Relaxed point defects in SbCsK2 (Fm-3m)

Each is one defect in a periodic cell, named by the atoms that it adds and removes. Nearby atoms may have rearranged, and its site needn't be the most stable one. Unless it was free, the lattice is the bulk crystal's, which may come from another functional.

One Sb vacancy (Cs12K24Sb11, charge +1), loosely relaxed in r2SCAN+rVV10:
47
Lattice="0 8.5469 -8.5469 0 -8.5469 -8.5469 -12.8203 0 -4.2734" pbc="T T T"
Sb -8.552 -0.004 -17.108
Cs -4.438 -0.004 -17.086
Cs -12.818 0.015 -16.92
K -10.642 -2.151 -14.982
K -10.629 2.155 -14.978
K -6.433 -2.15 -14.929
K -2.174 -2.172 -14.916
K -6.441 2.135 -14.943
K -2.166 2.174 -14.921
Sb -8.522 -4.258 -12.823
Cs -4.334 -4.284 -12.822
Sb -0.003 -4.273 -12.82
Cs -8.569 -0.009 -12.813
Sb -4.284 0.001 -12.832
Sb -8.55 4.288 -12.823
Cs -4.345 4.254 -12.828
Sb -0.004 4.27 -12.823
K -6.422 -6.399 -10.69
K -2.168 -6.385 -10.724
K -10.651 -2.155 -10.663
K -6.411 -2.124 -10.691
K -2.189 -2.14 -10.709
K -6.422 2.118 -10.685
K -2.188 2.15 -10.707
K -10.633 2.156 -10.663
K -6.402 6.396 -10.7
K -2.176 6.375 -10.732
K -10.65 -6.372 -10.641
K -10.668 6.385 -10.646
Cs -12.81 0.018 -8.724
Sb -4.277 -4.287 -8.551
Cs -0.015 -4.092 -8.557
Cs -4.27 0.004 -8.554
Cs -8.478 4.297 -8.566
Cs -8.476 -4.255 -8.542
Sb -8.546 -0.009 -8.542
Sb -0.001 0.001 -8.548
Cs -0.007 4.086 -8.547
Sb -4.279 4.284 -8.546
K -10.663 -2.176 -6.453
K -10.646 2.177 -6.467
K -2.187 -2.15 -6.39
K -6.385 -2.141 -6.43
K -6.403 2.143 -6.434
K -2.193 2.151 -6.399
Cs -8.399 -0.018 -4.289
Sb -4.277 0.004 -4.268

One K vacancy (Cs12K23Sb12, charge -1), relaxed in r2SCAN+rVV10:
47
Lattice="0 8.5469 -8.5469 0 -8.5469 -8.5469 -12.8203 0 -4.2734" pbc="T T T"
Cs -12.374 0.425 -17.501
Cs -4.274 -0.083 -17.106
Sb -8.479 -0.072 -17.035
K -6.363 -2.157 -14.965
K -10.788 -2.134 -14.957
K -6.448 2.22 -15.032
K -2.042 -2.051 -14.862
K -2.247 2.132 -14.939
K -10.676 2.137 -14.826
Sb -8.475 -4.199 -12.887
Cs -8.441 -0.029 -12.856
Cs -4.22 -4.191 -12.826
Sb -12.804 0.033 -12.788
Sb -4.291 -0.007 -12.816
Sb -8.572 4.243 -12.798
Sb -0.067 4.34 -12.758
Cs -4.315 4.356 -12.832
Cs -12.376 -4.71 -12.41
K -6.497 6.491 -10.794
K -6.297 -6.406 -10.711
K -1.932 -2.123 -10.684
K -10.69 -2.003 -10.7
K -2.112 2.042 -10.745
K -10.677 2.136 -10.681
K -6.376 2.135 -10.68
K -10.674 6.261 -10.678
K -2.179 6.38 -10.676
K -2.09 -6.312 -10.618
K -6.448 -2.205 -10.595
Cs -8.964 -4.68 -8.949
Sb -4.275 -4.269 -8.551
Sb -8.555 0.04 -8.573
Sb -12.792 4.25 -8.579
Cs -0.098 4.306 -8.601
Sb -0.064 8.472 -8.617
Cs -4.273 -0.067 -8.542
Cs -8.42 4.304 -8.501
Sb -4.271 4.259 -8.547
K -10.681 2.137 -6.572
K -2.084 -2.215 -6.518
K -10.577 -2.131 -6.424
K -6.61 -2.119 -6.412
K -2.163 2.141 -6.427
K -6.437 2.045 -6.34
Sb -4.255 -0.007 -4.29
Cs -0.117 -0.032 -4.245
Cs -8.998 0.429 -3.881

One interstitial Sb atom (Cs12K24Sb13, charge +1, atomic moments summing to 0.9 μB), loosely relaxed in r2SCAN+rVV10:
49
Lattice="0 8.5469 -8.5469 0 -8.5469 -8.5469 -12.8203 0 -4.2734" pbc="T T T"
Sb -12.817 -0.012 -20.023
Cs -3.836 0.019 -17.101
Sb -8.548 0.012 -16.96
Cs -12.787 -0.004 -16.601
K -6.352 -1.974 -14.967
K -6.363 1.984 -14.949
K -10.683 -2.271 -14.81
K -10.68 2.277 -14.826
K -2.301 -2.254 -14.569
K -2.307 2.249 -14.557
Cs -4.622 -4.343 -12.881
Cs -4.619 4.363 -12.869
Sb -8.54 -4.374 -12.831
Sb -12.818 0.002 -12.821
Cs -8.603 -0.006 -12.787
Sb -8.541 4.384 -12.819
Cs -12.794 4.725 -12.821
Sb -4.322 0.005 -12.679
K -2.314 -6.263 -11.058
K -2.297 6.264 -11.028
K -10.679 -2.274 -10.773
K -10.665 2.27 -10.773
K -6.417 -6.633 -10.696
K -6.404 -2.138 -10.684
K -6.417 2.143 -10.689
K -6.409 6.637 -10.678
K -2.156 -2.267 -10.596
K -2.142 2.273 -10.596
K -10.524 -6.262 -10.342
K -10.506 6.267 -10.314
Sb -8.497 -0.004 -8.692
Sb -4.282 -4.38 -8.553
Cs -4.217 0.012 -8.586
Cs -0.026 -4.721 -8.549
Cs -8.203 -4.358 -8.499
Cs -8.199 4.344 -8.492
Sb -4.282 4.376 -8.543
K -10.513 -2.245 -6.814
K -10.522 2.259 -6.804
K -2.137 2.276 -6.56
K -2.144 -2.272 -6.549
K -6.455 -1.983 -6.422
K -6.469 1.976 -6.405
Cs -0.035 0.004 -4.771
Sb -4.272 -0.009 -4.412
Sb -0.003 -4.273 -4.276
Cs -8.986 -0.015 -4.274
Sb 0 4.277 -4.275
Sb -0.004 0.015 -1.35

One interstitial Sb atom (Cs12K24Sb13, charge +3), loosely relaxed in r2SCAN+rVV10:
49
Lattice="0 8.5469 -8.5469 0 -8.5469 -8.5469 -12.8203 0 -4.2734" pbc="T T T"
Sb -9.195 -0.118 -17.74
Cs -4.385 -0.186 -17.165
K -10.887 -2.158 -15.205
K -10.809 2.202 -15.049
K -6.203 2.286 -14.92
K -2.28 2.371 -14.948
K -1.989 -2.113 -14.845
K -6.078 -2.197 -14.662
Cs -8.59 -0.083 -13.095
Sb -8.563 4.045 -12.991
Sb -8.509 -4.151 -12.893
Sb -12.791 -8.162 -12.781
Sb -4.253 0.106 -12.84
Cs -0.269 0.386 -12.775
Cs -12.728 4.353 -12.759
Cs -4.148 -4.411 -12.691
Cs -4.233 4.362 -12.595
Sb -11.075 7.451 -11.174
K -6.715 6.391 -10.931
K -10.754 -5.983 -10.799
K -2.163 -2.089 -10.818
K -10.693 1.668 -10.796
K -6.463 -6.3 -10.662
K -10.686 -2.111 -10.693
K -6.469 -2.107 -10.742
K -6.461 2.069 -10.748
K -2.086 6.382 -10.636
K -2.237 -6.406 -10.544
K -2.165 2.257 -10.511
K -10.275 4.737 -10.06
Cs -4.251 -0.157 -8.734
Sb -4.321 -4.196 -8.588
Cs -0.134 -4.014 -8.585
Sb -0.027 -0.05 -8.646
Cs -8.558 -4.099 -8.492
Sb -8.491 0.029 -8.504
Sb -4.187 4.383 -8.486
Cs -7.839 4.114 -8.075
K -2.1 2.076 -6.499
K -10.666 2.329 -6.542
K -6.355 -2.13 -6.358
K -5.924 1.956 -6.385
K -10.579 -2.053 -6.277
K -2.208 -2.077 -6.35
Cs -8.382 0.449 -4.549
Sb -0.021 -4.135 -4.215
Cs -0.05 -0.027 -4.208
Sb -0.252 4.049 -4.196
Sb -4.251 -0.033 -4.098

One interstitial Sb atom (Cs12K24Sb13, charge -1), loosely relaxed in r2SCAN+rVV10:
49
Lattice="0 8.5469 -8.5469 0 -8.5469 -8.5469 -12.8203 0 -4.2734" pbc="T T T"
Cs -3.931 0.086 -17.056
Sb -8.545 -0.043 -17.023
K -10.839 -2.063 -15.307
K -6.236 -2.065 -15.345
K -2.267 -2.353 -14.92
K -2.045 2.293 -14.903
K -10.657 1.95 -14.784
K -6.446 1.949 -14.753
Sb -8.537 -4.253 -14.168
Cs -0.344 -0.14 -12.865
Cs -8.543 -0.704 -12.773
Sb -4.259 -0.135 -12.757
Cs -12.738 4.251 -12.785
Sb -8.544 4.253 -12.765
Cs -12.179 -4.315 -12.731
Cs -4.916 -4.293 -12.733
Cs -4.352 4.244 -12.733
Sb -0.054 4.248 -12.591
Sb -8.558 -4.35 -11.383
K -10.621 1.956 -10.784
K -10.621 6.553 -10.782
K -6.444 1.943 -10.737
K -6.449 6.559 -10.746
K -2.125 -6.157 -10.646
K -2.119 -2.426 -10.625
K -2.108 2.117 -10.642
K -2.119 6.363 -10.637
K -6.324 -6.553 -10.225
K -10.789 -6.536 -10.161
K -10.802 -2.069 -10.198
K -6.304 -2.063 -10.213
Cs -8.55 4.26 -8.946
Sb -4.201 4.24 -8.7
Sb -0.009 -8.452 -8.496
Cs -3.942 -0.099 -8.466
Sb -0.012 -0.132 -8.49
Sb -8.547 -0.015 -8.476
Sb -4.235 -4.293 -8.318
Cs -8.529 -4.293 -8.036
K -10.833 2.049 -6.769
K -6.246 2.032 -6.775
K -2.033 -2.334 -6.357
K -2.246 2.292 -6.355
K -10.649 -2.002 -6.252
K -6.448 -1.998 -6.219
Sb -0.042 4.256 -4.43
Cs -0.33 0.069 -4.272
Cs -8.567 0.653 -4.277
Sb -4.259 0.09 -4.211

One interstitial Sb atom (Cs12K24Sb13, charge +2, atomic moments summing to 0.4 μB), loosely relaxed in r2SCAN+rVV10:
49
Lattice="0 8.5469 -8.5469 0 -8.5469 -8.5469 -12.8203 0 -4.2734" pbc="T T T"
Sb -11.215 -0.971 -19.832
Sb -9.224 -0.081 -17.767
Cs -4.191 -0.13 -17.109
K -10.827 -2.17 -15.199
K -10.756 2.172 -15.014
K -6.228 2.219 -14.975
K -1.902 -2.086 -14.864
K -2.266 2.408 -14.878
K -6.192 -2.144 -14.773
Cs -8.606 -0.068 -12.979
Sb -8.468 4.005 -12.999
Sb -8.506 -4.17 -12.899
Sb -4.263 0.041 -12.879
Cs -4.16 -4.294 -12.827
Cs -12.746 4.272 -12.764
Cs -0.234 0.333 -12.696
Cs -4.33 4.362 -12.634
K -10.795 -5.981 -10.802
K -2.149 -2.096 -10.816
K -6.646 6.41 -10.808
K -6.444 -6.29 -10.682
K -10.716 -2.1 -10.684
K -6.457 -2.13 -10.738
K -10.702 1.768 -10.706
K -6.423 2.029 -10.745
K -2.32 -6.326 -10.647
K -2.22 2.243 -10.55
K -2.109 6.361 -10.645
K -10.211 4.935 -10.164
Cs -4.213 -0.207 -8.694
Sb -0.161 -8.035 -8.612
Sb -4.313 -4.196 -8.57
Cs -0.126 -4.021 -8.645
Sb -0.022 -0.031 -8.628
Cs -8.602 -4.111 -8.505
Sb -8.502 0.002 -8.502
Sb -4.196 4.375 -8.474
Cs -7.899 3.971 -8.089
K -2.09 2.043 -6.454
K -10.656 2.277 -6.497
K -6.374 -2.154 -6.373
K -5.933 1.905 -6.376
K -2.151 -2.102 -6.322
K -10.571 -2.05 -6.187
Cs -8.336 0.352 -4.484
Sb -0.014 -4.142 -4.171
Sb -0.178 4.042 -4.206
Sb -4.245 -0.06 -4.113
Cs -0.041 -0.017 -4.149

One interstitial Cs atom (Cs13K24Sb12, charge +1), loosely relaxed in r2SCAN+rVV10:
49
Lattice="0 8.5469 -8.5469 0 -8.5469 -8.5469 -12.8203 0 -4.2734" pbc="T T T"
Sb -8.53 -0.088 -17.231
Sb -0.185 -0.027 -17.089
Cs -4.006 -0.268 -16.874
K -10.694 -2.073 -15.164
K -6.431 -2.107 -15.113
K -6.451 2.044 -15.059
K -10.661 2.053 -15.096
K -2.048 -2.356 -14.976
K -2.207 2.254 -15.002
Sb -8.572 -4.097 -13.3
Cs -12.587 -4.178 -12.904
Cs -4.431 -4.229 -12.893
Cs -8.576 -0.021 -12.921
Sb -4.278 -0.021 -12.846
Cs -12.683 4.125 -12.843
Cs -4.458 4.177 -12.833
Cs -0.343 -0.231 -12.674
Sb -8.55 4.207 -12.564
K -2.074 2.273 -10.806
K -2.158 6.328 -10.802
K -10.628 -2.073 -10.669
K -6.459 -2.064 -10.677
K -10.734 6.375 -10.685
K -6.372 6.376 -10.677
K -5.73 -6.9 -10.585
K -11.265 -6.809 -10.595
K -2.074 -6.357 -10.647
K -2.257 -2.326 -10.618
K -10.64 2.075 -10.641
K -6.465 2.059 -10.645
Cs -8.456 -5.253 -10.109
Cs -4.058 0.174 -8.742
Sb -12.686 -4.259 -8.61
Sb -4.432 -4.293 -8.579
Sb 0 -0.008 -8.613
Sb -4.228 4.238 -8.623
Cs -8.553 4.27 -8.621
Sb -8.549 0.048 -8.5
Cs -8.574 -3.492 -7.351
K -2.078 -2.239 -6.498
K -5.938 -1.811 -6.461
K -10.697 2.124 -6.489
K -6.395 2.161 -6.513
K -2.178 2.219 -6.461
K -11.164 -1.81 -6.388
Cs -0.172 0.127 -4.471
Sb -4.071 -0.016 -4.371
Cs -8.532 -0.004 -4.294
Sb -0.044 4.245 -4.284

Sb in place of one Cs atom (Cs11K24Sb13, charge +2), loosely relaxed in r2SCAN+rVV10:
48
Lattice="0 8.5469 -8.5469 0 -8.5469 -8.5469 -12.8203 0 -4.2734" pbc="T T T"
Cs -4.372 0.093 -17.075
Sb -8.239 0.53 -17.11
K -2.095 -2.014 -15.006
K -10.531 2.39 -15.021
K -10.754 -2.045 -14.934
K -6.435 -2.023 -14.905
K -2.205 2.094 -14.926
K -6.412 2.108 -14.311
Sb -8.592 -4.255 -13.018
Cs -4.186 -4.08 -12.959
Sb -12.81 -8.44 -12.802
Cs -12.745 -4.334 -12.8
Sb -0.046 -4.157 -12.777
Sb -12.789 0.019 -12.844
Cs -0.046 0.235 -12.758
Sb -0.142 4.264 -12.822
Sb -4.25 -0.078 -12.699
Cs -4.161 4.45 -12.737
Sb -8.615 4.328 -12.578
Cs -8.827 0.041 -12.548
K -6.34 -6.523 -11.38
K -2.138 -6.5 -10.836
K -2.077 -2.06 -10.689
K -10.825 6.509 -10.664
K -6.399 6.491 -10.747
K -10.554 -6.187 -10.571
K -6.657 -2.266 -10.638
K -10.869 2.213 -10.623
K -6.356 2.151 -10.631
K -2.233 2.15 -10.573
K -2.122 6.538 -10.585
K -10.391 -2.504 -10.382
Sb -7.616 -5.185 -8.623
Sb -4.777 -4.598 -8.588
Sb -8.563 0.091 -8.556
Cs -8.525 4.195 -8.558
Cs -0.043 4.343 -8.637
Cs -12.694 -0.189 -8.54
Cs -4.421 -0.1 -8.524
Sb -4.311 4.373 -8.522
K -10.378 -2.525 -6.741
K -6.678 -2.299 -6.487
K -2.012 -2.049 -6.455
K -10.783 2.15 -6.513
K -6.364 2.119 -6.476
K -2.122 2.129 -6.439
Cs -8.839 -0.016 -4.479
Sb -4.214 -0.124 -4.44

Sb in place of one Cs atom (Cs11K24Sb13, charge -2), relaxed in r2SCAN+rVV10:
48
Lattice="0 8.5469 -8.5469 0 -8.5469 -8.5469 -12.8203 0 -4.2734" pbc="T T T"
Sb -12.8 -4.274 -16.982
Sb -8.504 -0.389 -17.021
Cs -4.267 0.005 -16.97
K -10.409 2.515 -15.706
K -6.788 2.505 -15.657
K -2.087 -2.227 -14.867
K -2.166 2.125 -14.878
K -10.782 -2.126 -14.833
K -6.287 -2.105 -14.806
Cs -8.523 0.311 -13.073
Cs -12.668 4.246 -13.008
Cs -4.481 4.308 -13.04
Sb -8.568 4.271 -12.908
Sb -8.442 -4.279 -12.767
Sb -12.804 8.437 -12.759
Sb -4.263 -0.025 -12.735
Sb -12.814 0.098 -12.744
Cs -0.14 0.043 -12.63
Sb -0.449 4.28 -12.627
Cs -4.267 -4.272 -12.502
Cs -12.295 -4.289 -12.046
K -10.435 -7.01 -10.684
K -6.403 2.226 -10.684
K -6.406 6.32 -10.665
K -6.481 -6.524 -10.586
K -6.508 -1.99 -10.641
K -10.497 -1.567 -10.617
K -2.312 2.179 -10.553
K -10.683 2.274 -10.633
K -10.685 6.267 -10.649
K -2.287 6.363 -10.546
K -1.976 -6.302 -10.432
K -1.98 -2.227 -10.444
Sb -8.829 -4.272 -9.838
Sb -4.03 -4.268 -8.484
Sb -8.499 0.379 -8.47
Cs -4.294 -0.041 -8.401
Sb -4.317 4.283 -8.396
Cs -8.499 4.271 -8.239
K -6.874 -2.591 -7.228
K -10.464 -2.453 -7.069
K -2.149 -2.116 -6.329
K -10.765 2.117 -6.286
K -6.273 2.121 -6.263
K -2.1 2.233 -6.326
Cs -8.412 -0.326 -4.534
Sb -4.246 0.048 -4.163
Cs -0.164 -0.006 -4.082

Sb in place of one Cs atom (Cs11K24Sb13, charge +1, atomic moments summing to 0.4 μB), loosely relaxed in r2SCAN+rVV10:
48
Lattice="0 8.5469 -8.5469 0 -8.5469 -8.5469 -12.8203 0 -4.2734" pbc="T T T"
Cs -4.375 0.082 -17.096
Sb -8.274 0.479 -17.084
K -10.758 -2.035 -14.989
K -2.102 -2.011 -14.989
K -10.491 2.393 -15.021
K -6.41 -2.001 -14.898
K -2.221 2.119 -14.927
K -6.413 2.135 -14.289
Sb -8.606 -4.218 -13.108
Cs -4.17 -4.113 -12.964
Sb -12.807 -8.431 -12.805
Cs -12.728 -4.308 -12.819
Sb -0.067 -4.165 -12.806
Sb -12.793 -0.001 -12.837
Cs -0.062 0.237 -12.773
Sb -0.177 4.265 -12.829
Sb -4.246 -0.07 -12.689
Cs -4.155 4.431 -12.683
Cs -8.791 0.006 -12.603
Sb -8.625 4.354 -12.532
K -6.372 -6.464 -11.353
K -2.15 -6.473 -10.812
K -2.101 -2.09 -10.689
K -10.795 6.528 -10.666
K -6.403 6.516 -10.737
K -10.485 -6.167 -10.596
K -6.684 -2.35 -10.641
K -10.812 2.19 -10.623
K -6.379 2.152 -10.608
K -2.102 6.52 -10.607
K -2.226 2.135 -10.529
K -10.379 -2.52 -10.4
Sb -7.611 -5.206 -8.574
Sb -4.739 -4.574 -8.572
Cs -12.752 -0.162 -8.581
Sb -8.555 0.094 -8.563
Cs -0.018 4.34 -8.584
Cs -4.476 -0.147 -8.548
Cs -8.509 4.251 -8.548
Sb -4.316 4.385 -8.522
K -10.364 -2.524 -6.739
K -6.684 -2.349 -6.45
K -2.075 -2.081 -6.463
K -6.366 2.131 -6.497
K -2.133 2.122 -6.454
K -10.776 2.156 -6.538
Cs -8.801 0 -4.485
Sb -4.218 -0.104 -4.406

Sb in place of one Cs atom (Cs11K24Sb13, charge -1, atomic moments summing to 0.4 μB), loosely relaxed in r2SCAN+rVV10:
48
Lattice="0 8.5469 -8.5469 0 -8.5469 -8.5469 -12.8203 0 -4.2734" pbc="T T T"
Sb -12.81 -4.275 -16.96
Sb -8.501 -0.372 -17.034
Cs -4.281 -0.07 -16.974
K -10.378 2.433 -15.562
K -6.732 2.44 -15.518
K -2.074 -2.218 -14.902
K -2.159 2.071 -14.921
K -10.733 -2.108 -14.838
K -6.323 -2.143 -14.803
Cs -12.667 4.244 -12.97
Cs -4.414 4.319 -12.993
Cs -8.528 0.251 -12.946
Sb -4.267 -0.021 -12.769
Sb -12.803 0.104 -12.787
Sb -8.552 4.27 -12.849
Sb -0.199 4.301 -12.801
Sb -12.805 8.431 -12.802
Cs -0.086 -0.033 -12.657
Sb -8.55 -4.263 -12.595
Cs -4.226 -4.263 -12.568
Cs -12.572 -4.29 -12.434
K -6.373 2.199 -10.708
K -6.373 6.325 -10.675
K -10.551 -6.932 -10.646
K -6.485 -1.979 -10.563
K -10.589 -1.65 -10.587
K -2.237 2.166 -10.602
K -10.687 2.266 -10.636
K -10.692 6.278 -10.648
K -2.189 6.358 -10.623
K -6.456 -6.541 -10.522
K -2.063 -6.394 -10.491
K -2.062 -2.141 -10.504
Sb -8.84 -4.286 -9.698
Sb -4.106 -4.267 -8.536
Sb -8.493 0.357 -8.465
Cs -4.333 0.032 -8.397
Cs -8.499 4.275 -8.406
Sb -4.269 4.274 -8.432
K -6.868 -2.559 -7.097
K -10.457 -2.337 -6.894
K -2.154 -2.057 -6.386
K -2.102 2.22 -6.353
K -10.721 2.107 -6.295
K -6.327 2.173 -6.246
Cs -8.423 -0.257 -4.404
Sb -4.246 0.032 -4.186
Cs -0.116 0.082 -4.113

Sb in place of one Cs atom (Cs11K24Sb13, charge -3, atomic moments summing to 0.5 μB), loosely relaxed in r2SCAN+rVV10:
48
Lattice="0 8.5469 -8.5469 0 -8.5469 -8.5469 -12.8203 0 -4.2734" pbc="T T T"
Sb -8.464 -0.36 -17.038
Cs -4.385 0.128 -16.963
K -6.964 2.607 -15.65
K -10.549 2.414 -15.481
K -10.717 -2.189 -14.886
K -6.285 -2.19 -14.89
K -2.109 -2.175 -14.915
K -2.163 2.133 -14.865
Sb -8.433 -4.272 -13.054
Cs -8.391 0.226 -13.09
Cs -4.522 4.302 -13.036
Cs -12.757 4.268 -12.942
Sb -0.008 -4.27 -12.802
Sb -12.763 0.072 -12.75
Sb -8.562 4.27 -12.775
Sb -4.256 -0.087 -12.727
Cs -0.076 0.037 -12.68
Sb -12.778 8.482 -12.743
Cs -4.199 -4.266 -12.631
Sb -0.592 4.287 -12.546
Cs -12.194 -4.286 -11.92
K -10.256 -6.949 -10.711
K -10.287 -1.608 -10.694
K -10.678 2.221 -10.665
K -6.362 2.173 -10.702
K -10.678 6.322 -10.682
K -6.365 6.372 -10.676
K -6.556 -6.277 -10.604
K -6.562 -2.255 -10.603
K -2.344 2.112 -10.528
K -2.35 6.433 -10.506
K -1.942 -6.289 -10.44
K -1.937 -2.25 -10.436
Sb -8.991 -4.282 -9.36
Sb -4.048 -4.265 -8.498
Sb -8.465 0.357 -8.49
Cs -8.491 4.27 -8.501
Cs -4.388 -0.108 -8.407
Sb -4.277 4.265 -8.432
K -6.974 -2.613 -7.132
K -10.508 -2.447 -6.903
K -2.091 2.172 -6.356
K -2.149 -2.11 -6.329
K -10.72 2.187 -6.334
K -6.284 2.195 -6.345
Cs -8.356 -0.23 -4.541
Sb -4.257 0.093 -4.174
Cs -0.069 -0.069 -4.093

Sb in place of one K atom (Cs12K23Sb13, charge +2), loosely relaxed in r2SCAN+rVV10:
48
Lattice="0 8.5469 -8.5469 0 -8.5469 -8.5469 -12.8203 0 -4.2734" pbc="T T T"
Cs -12.657 0.016 -17.101
Cs -4.287 0.033 -17.076
Sb -8.476 -0.106 -17.003
K -6.36 -2.163 -14.967
K -10.624 2.071 -14.972
K -6.434 2.141 -14.972
K -10.716 -2.158 -14.942
K -2.093 -2.068 -14.931
K -2.187 2.172 -14.946
Cs -4.435 4.248 -12.883
Cs -4.157 -4.287 -12.777
Sb -4.326 -0.03 -12.849
Cs -8.517 0.063 -12.776
Sb -8.565 4.26 -12.804
Cs -12.756 4.152 -12.724
Sb -12.558 -8.129 -12.572
Sb -8.969 -4.559 -12.551
Sb -10.85 -6.237 -10.829
K -2.135 -2.006 -10.786
K -2.159 6.369 -10.764
K -2.105 -6.373 -10.652
K -10.706 -2.084 -10.691
K -10.63 2.127 -10.682
K -2.16 2.073 -10.737
K -6.384 6.426 -10.704
K -6.409 -6.469 -10.643
K -6.46 -2.184 -10.64
K -6.352 2.107 -10.643
K -10.634 6.427 -10.628
Sb -12.584 -4.497 -8.872
Cs -0.168 -4.093 -8.68
Sb -4.288 -4.273 -8.571
Cs -8.512 4.246 -8.638
Sb -12.817 4.278 -8.605
Sb -4.23 4.325 -8.575
Cs -8.538 -4.401 -8.52
Cs -4.282 -0.095 -8.55
Sb -8.55 0.005 -8.545
Sb -0.004 0.032 -8.543
K -2.224 2.136 -6.481
K -10.696 2.169 -6.471
K -10.578 -2.114 -6.443
K -6.491 -2.129 -6.414
K -2.171 -2.146 -6.426
K -6.405 2.059 -6.382
Cs -0.018 0.149 -4.414
Cs -8.541 -0.01 -4.153
Sb -4.209 -0.018 -4.24

Sb in place of one K atom (Cs12K23Sb13, charge +4), relaxed in r2SCAN+rVV10:
48
Lattice="0 8.5469 -8.5469 0 -8.5469 -8.5469 -12.8203 0 -4.2734" pbc="T T T"
Sb -8.929 0.386 -17.491
Cs -4.278 0.137 -17.109
K -6.47 2.178 -14.997
K -6.3 -2.206 -14.936
K -10.791 -2.13 -14.946
K -2.109 -2.102 -14.915
K -10.676 2.135 -14.947
K -2.191 2.162 -14.919
Sb -4.382 -0.058 -12.897
Cs -4.461 4.269 -12.899
Cs -0.073 -0.097 -12.751
Sb -12.81 0.038 -12.827
Sb -8.55 4.262 -12.809
Cs -4.114 -4.302 -12.742
Cs -8.552 0.123 -12.681
Cs -12.807 4.114 -12.71
Sb -12.43 -8.134 -12.426
Sb -8.923 -4.639 -12.441
Sb -10.679 -6.399 -10.68
K -6.37 -6.378 -10.721
K -10.689 -2.085 -10.671
K -2.128 -2.124 -10.683
K -2.188 2.049 -10.731
K -10.668 2.138 -10.69
K -6.305 2.11 -10.654
K -10.677 6.378 -10.706
K -2.236 6.355 -10.714
K -6.436 6.451 -10.729
K -2.062 -6.35 -10.648
K -6.43 -2.184 -10.623
Sb -12.428 -4.675 -8.926
Cs -8.552 4.129 -8.662
Cs -0.055 -4.189 -8.595
Cs -4.264 -0.113 -8.55
Sb -8.547 0.029 -8.55
Sb -12.802 4.265 -8.577
Sb -4.262 4.363 -8.567
Sb -4.273 -4.295 -8.548
Cs -8.45 -4.177 -8.486
K -2.127 -2.164 -6.462
K -2.24 2.13 -6.474
K -10.587 -2.1 -6.417
K -6.427 -2.114 -6.431
K -6.342 2.048 -6.39
K -10.683 2.15 -6.443
Cs -0.031 0.18 -4.438
Cs -8.455 -0.06 -4.348
Sb -4.167 -0.046 -4.214

Sb in place of one K atom (Cs12K23Sb13, charge -2), loosely relaxed in r2SCAN+rVV10:
48
Lattice="0 8.5469 -8.5469 0 -8.5469 -8.5469 -12.8203 0 -4.2734" pbc="T T T"
Sb -12.525 0.952 -20.104
Sb -12.759 -4.205 -17.034
Sb -8.404 -0.088 -16.882
Cs -3.647 0.173 -16.943
Cs -12.588 0.324 -16.679
K -6.497 2.357 -15.194
K -6.139 -2.034 -15.018
K -10.617 -2.1 -14.859
K -1.77 -1.916 -14.851
K -10.4 2.263 -14.748
K -2.313 2.474 -14.485
Sb -8.354 -4.114 -12.968
Cs -12.791 4.236 -12.862
Cs -4.239 -4.131 -12.811
Cs -8.199 -0.024 -12.807
Cs -12.753 -4.09 -12.659
Sb -4.247 0.046 -12.692
Sb -12.757 0.056 -12.734
Cs -4.654 4.369 -12.731
Sb -8.465 4.347 -12.629
Sb -0.093 4.422 -12.648
K -2.442 6.268 -10.842
K -1.9 -6.408 -10.713
K -10.456 -2.056 -10.683
K -2.026 -2.075 -10.66
K -6.307 -6.389 -10.59
K -10.626 2.195 -10.633
K -2.172 2.21 -10.579
K -10.731 6.519 -10.624
K -6.411 6.668 -10.565
K -6.381 2.163 -10.541
K -6.53 -2.338 -10.392
Cs -9.945 -5.656 -9.971
Cs -12.742 -0.169 -8.735
Sb -8.468 0.123 -8.556
Sb -4.11 -4.223 -8.517
Cs -4.245 0.014 -8.512
Sb -4.209 4.272 -8.464
Cs -8.483 4.36 -8.455
K -10.213 -2.471 -6.754
K -6.549 -2.061 -6.416
K -10.77 2.12 -6.374
K -2.187 -2.102 -6.349
K -6.42 2.131 -6.314
K -2.073 2.214 -6.333
Sb -12.708 -0.702 -5.251
Sb -4.303 0.072 -4.28
Cs -8.958 0.171 -4.134

Sb in place of one K atom (Cs12K23Sb13, charge +1, atomic moments summing to 0.4 μB), loosely relaxed in r2SCAN+rVV10:
48
Lattice="0 8.5469 -8.5469 0 -8.5469 -8.5469 -12.8203 0 -4.2734" pbc="T T T"
Cs -12.445 0.171 -17.239
Cs -4.339 -0.082 -17.002
Sb -8.388 -0.2 -16.913
K -10.694 -2.149 -14.974
K -2.149 2.168 -15.039
K -2.067 -2.05 -14.914
K -10.608 2.107 -14.892
K -6.403 2.138 -14.941
K -6.366 -2.283 -14.825
Sb -4.329 0.014 -12.851
Cs -4.346 4.266 -12.89
Cs -4.138 -4.32 -12.758
Cs -8.501 0.032 -12.781
Cs -12.799 4.234 -12.777
Sb -8.544 4.247 -12.786
Sb -12.641 -8.308 -12.71
Sb -8.85 -4.479 -12.64
Sb -11.095 -6.015 -11.079
K -2.125 -1.873 -10.899
K -2.101 2.104 -10.773
K -2.16 -6.456 -10.664
K -10.716 -2.115 -10.727
K -10.64 2.12 -10.658
K -6.361 2.126 -10.657
K -6.352 6.347 -10.684
K -2.115 6.411 -10.705
K -6.364 -6.501 -10.597
K -6.474 -2.207 -10.606
K -10.607 6.332 -10.613
Sb -12.691 -4.348 -8.755
Cs -0.311 -3.973 -8.841
Cs -8.615 -4.54 -8.593
Sb -4.313 -4.254 -8.578
Cs -12.789 0.066 -8.629
Sb -0.002 0.066 -8.566
Cs -8.464 4.216 -8.55
Cs -4.303 -0.051 -8.549
Sb -8.542 0.006 -8.546
Sb -4.217 4.276 -8.538
K -2.167 2.122 -6.452
K -10.547 -2.114 -6.425
K -6.517 -2.14 -6.409
K -2.186 -2.095 -6.421
K -10.708 2.164 -6.441
K -6.439 2.006 -6.327
Sb -0.019 4.278 -4.335
Sb -4.242 -0.033 -4.237
Cs -8.613 0.03 -3.981
